Relaxed structures: Pm-3m CsAu(110) on P63/mmc WSe2(0001)

3 cells of CsAu(110) on 8 of WSe2(0001), with [1-10] along [1-100]; the film is strained by +4.5% and −4.0% in the plane and −0.8% along its normal. The learned potential PET-MAD placed the film on the substrate, for up to three pairs of terminations. DFT then relaxed up to 6 Å on each side of the interface, with the rest of the substrate held and the rest of the film rigid, and the same atoms of each slab alone.

The interface (24 Au, 24 Cs, 64 Se and 32 W atoms), relaxed in r2SCAN+rVV10:
144
Lattice="0 5.7146 0 -13.1973 0 0 0 0 60.48" pbc="T T F"
Se -11.541 0.946 6.651
Se -8.242 0.946 6.651
Se -4.942 0.946 6.651
Se -1.643 0.946 6.651
Se -13.191 3.803 6.651
Se -9.892 3.803 6.651
Se -6.592 3.803 6.651
Se -3.293 3.803 6.651
W -13.194 1.898 8.314
W -9.894 1.898 8.314
W -6.595 1.898 8.314
W -3.296 1.898 8.314
W -11.544 4.755 8.314
W -8.245 4.755 8.314
W -4.945 4.755 8.314
W -1.646 4.755 8.314
Se -11.544 0.945 9.975
Se -8.245 0.945 9.975
Se -4.945 0.945 9.975
Se -1.646 0.945 9.975
Se -13.193 3.803 9.975
Se -9.894 3.803 9.975
Se -6.595 3.803 9.975
Se -3.296 3.803 9.975
Se -9.898 1.905 13.291
Se -6.599 1.905 13.291
Se -3.299 1.905 13.291
Se 0 1.905 13.291
Se -11.548 4.762 13.291
Se -8.248 4.762 13.291
Se -4.949 4.762 13.291
Se -1.65 4.762 13.291
W -11.548 0.952 14.957
W -8.248 0.952 14.957
W -4.949 0.952 14.957
W -1.65 0.952 14.957
W -9.898 3.81 14.957
W -6.599 3.81 14.957
W -3.299 3.81 14.957
W 0 3.81 14.957
Se -9.898 1.905 16.623
Se -6.599 1.905 16.623
Se -3.299 1.905 16.623
Se 0 1.905 16.623
Se -11.548 4.762 16.623
Se -8.248 4.762 16.623
Se -4.949 4.762 16.623
Se -1.65 4.762 16.623
Se -11.548 0.952 19.832
Se -8.248 0.952 19.832
Se -4.949 0.952 19.832
Se -1.65 0.952 19.832
Se -9.898 3.81 19.832
Se -6.599 3.81 19.832
Se -3.299 3.81 19.832
Se 0 3.81 19.832
W -9.898 1.905 21.499
W -6.599 1.905 21.499
W -3.299 1.905 21.499
W 0 1.905 21.499
W -11.548 4.762 21.499
W -8.248 4.762 21.499
W -4.949 4.762 21.499
W -1.65 4.762 21.499
Se -11.548 0.952 23.165
Se -8.248 0.952 23.165
Se -4.949 0.952 23.165
Se -1.65 0.952 23.165
Se -9.898 3.81 23.165
Se -6.599 3.81 23.165
Se -3.299 3.81 23.165
Se 0 3.81 23.165
Se -9.911 1.889 26.47
Se -6.606 1.889 26.47
Se -3.307 1.877 26.47
Se -0.013 1.878 26.47
Se -11.56 4.736 26.472
Se -8.258 4.742 26.465
Se -4.958 4.735 26.472
Se -1.66 4.729 26.477
W -11.561 0.928 28.133
W -8.259 0.93 28.128
W -4.956 0.928 28.132
W -1.66 0.925 28.136
W -9.904 3.796 28.141
W -6.614 3.796 28.141
W -3.313 3.776 28.143
W -0.007 3.776 28.143
Se -9.904 1.889 29.795
Se -6.613 1.889 29.795
Se -3.314 1.874 29.812
Se -0.007 1.874 29.812
Se -11.561 4.735 29.806
Se -8.259 4.75 29.812
Se -4.957 4.735 29.806
Se -1.66 4.721 29.802
Au -8.254 3.265 33.02
Au -3.851 3.347 33.044
Cs -10.457 0.429 33.095
Cs -6.052 0.43 33.095
Cs -1.655 0.52 33.084
Au -12.655 3.346 33.053
Au -12.654 0.411 35.988
Au -8.253 0.405 35.991
Au -3.854 0.412 35.988
Cs -10.452 3.268 35.995
Cs -6.054 3.269 35.991
Cs -1.657 3.284 35.996
Cs -10.453 0.415 38.921
Cs -6.054 0.415 38.921
Cs -1.655 0.415 38.921
Au -12.652 3.272 38.921
Au -8.254 3.272 38.921
Au -3.854 3.272 38.921
Au -12.652 0.415 41.873
Au -8.254 0.415 41.873
Au -3.854 0.415 41.873
Cs -10.453 3.272 41.873
Cs -6.054 3.272 41.873
Cs -1.655 3.272 41.873
Cs -10.453 0.415 44.825
Cs -6.054 0.415 44.825
Cs -1.655 0.415 44.825
Au -12.652 3.272 44.825
Au -8.254 3.272 44.825
Au -3.854 3.272 44.825
Au -12.652 0.415 47.777
Au -8.254 0.415 47.777
Au -3.854 0.415 47.777
Cs -10.453 3.272 47.777
Cs -6.054 3.272 47.777
Cs -1.655 3.272 47.777
Cs -10.455 0.417 50.661
Cs -6.056 0.417 50.661
Cs -1.657 0.417 50.661
Au -12.656 3.279 50.796
Au -8.257 3.279 50.796
Au -3.858 3.279 50.796
Au -12.653 0.416 53.463
Au -8.254 0.416 53.463
Au -3.855 0.416 53.463
Cs -10.449 3.273 53.744
Cs -6.05 3.273 53.744
Cs -1.651 3.273 53.744

The strained slab of Pm-3m CsAu(110) alone (24 Au and 24 Cs atoms), relaxed in r2SCAN+rVV10:
48
Lattice="0 5.7146 0 -13.1973 0 0 0 0 34.56" pbc="T T F"
Cs -10.451 0.422 6.881
Cs -6.052 0.421 6.886
Cs -1.651 0.433 6.893
Au -12.652 3.293 7.159
Au -8.257 3.284 7.158
Au -3.855 3.292 7.155
Au -12.652 0.376 9.834
Au -8.257 0.381 9.831
Au -3.857 0.378 9.836
Cs -10.45 3.239 9.972
Cs -6.052 3.242 9.968
Cs -1.654 3.237 9.968
Cs -10.45 0.383 12.856
Cs -6.051 0.383 12.856
Cs -1.652 0.383 12.856
Au -12.649 3.24 12.856
Au -8.25 3.24 12.856
Au -3.851 3.24 12.856
Au -12.649 0.383 15.808
Au -8.25 0.383 15.808
Au -3.851 0.383 15.808
Cs -10.45 3.24 15.808
Cs -6.051 3.24 15.808
Cs -1.652 3.24 15.808
Cs -10.45 0.383 18.76
Cs -6.051 0.383 18.76
Cs -1.652 0.383 18.76
Au -12.649 3.24 18.76
Au -8.25 3.24 18.76
Au -3.851 3.24 18.76
Au -12.649 0.383 21.712
Au -8.25 0.383 21.712
Au -3.851 0.383 21.712
Cs -10.45 3.24 21.712
Cs -6.051 3.24 21.712
Cs -1.652 3.24 21.712
Cs -10.452 0.385 24.596
Cs -6.053 0.385 24.596
Cs -1.654 0.385 24.596
Au -12.653 3.247 24.731
Au -8.254 3.247 24.731
Au -3.855 3.247 24.731
Au -12.65 0.384 27.398
Au -8.251 0.384 27.398
Au -3.852 0.384 27.398
Cs -10.446 3.241 27.679
Cs -6.047 3.241 27.679
Cs -1.648 3.241 27.679
